Relaxed structures: Fm-3m Rb2S(110) on Fm-3m K2Se(110)

1 cell of Rb2S(110) on 1 of K2Se(110), with [1-10] along [1-10]; the film is strained by −1.1% and −1.1% in the plane and +1.0% along its normal. The learned potential PET-MAD placed the film on the substrate, for up to three pairs of terminations. DFT then relaxed up to 6 Å on each side of the interface, with the rest of the substrate held and the rest of the film rigid, and the same atoms of each slab alone.

The interface (14 K, 14 Rb, 7 S and 7 Se atoms), relaxed in r2SCAN+rVV10:
42
Lattice="5.3996 0 0 0 7.6361 0 0 0 50.4" pbc="T T F"
K 2.695 1.771 7.514
K 2.695 5.866 7.51
Se 5.392 7.634 7.652
Se 2.693 3.818 10.108
K 5.395 1.921 10.224
K 5.396 5.715 10.228
Se 0 0 12.875
K 2.7 1.909 12.875
K 2.7 5.727 12.875
K 0 1.909 15.575
Se 2.7 3.818 15.575
K 0 5.727 15.575
Se 0 0 18.275
K 2.7 1.909 18.275
K 2.7 5.727 18.275
K 0.004 1.921 20.948
Se 2.701 3.823 20.968
K 0.004 5.72 20.951
Se 0.004 0.009 23.58
K 2.703 1.935 23.664
K 2.708 5.713 23.654
S 2.708 3.826 26.282
Rb 0.009 1.946 26.367
Rb 0.005 5.713 26.363
S 0.005 0.015 29.078
Rb 2.705 1.932 29.064
Rb 2.713 5.735 29.059
Rb 0.018 1.911 31.808
S 2.715 3.831 31.808
Rb 0.013 5.751 31.808
S 0.015 0.013 34.564
Rb 2.713 1.933 34.564
Rb 2.717 5.729 34.565
Rb 0.018 1.911 37.322
S 2.715 3.831 37.321
Rb 0.013 5.751 37.321
Rb 2.71 1.919 40.03
Rb 2.712 5.744 40.034
S 0.009 0.014 40.176
S 2.707 3.833 42.658
Rb 0.014 2.007 42.882
Rb 0.009 5.663 42.89

The strained slab of Fm-3m Rb2S(110) alone (14 Rb and 7 S atoms), relaxed in r2SCAN+rVV10:
21
Lattice="5.3996 0 0 0 7.6361 0 0 0 30.24" pbc="T T F"
Rb 0.016 2.002 6.802
Rb 0.011 5.658 6.798
S 2.71 3.829 7.027
S 0.01 0.013 9.507
Rb 2.712 5.745 9.646
Rb 2.71 1.914 9.65
Rb 0.018 1.911 12.361
S 2.715 3.831 12.36
Rb 0.013 5.751 12.36
S 0.015 0.013 15.117
Rb 2.713 1.933 15.117
Rb 2.717 5.729 15.118
Rb 0.018 1.911 17.874
S 2.715 3.831 17.874
Rb 0.013 5.751 17.874
Rb 2.71 1.919 20.583
Rb 2.712 5.744 20.586
S 0.009 0.014 20.728
S 2.707 3.833 23.21
Rb 0.014 2.007 23.435
Rb 0.009 5.663 23.442
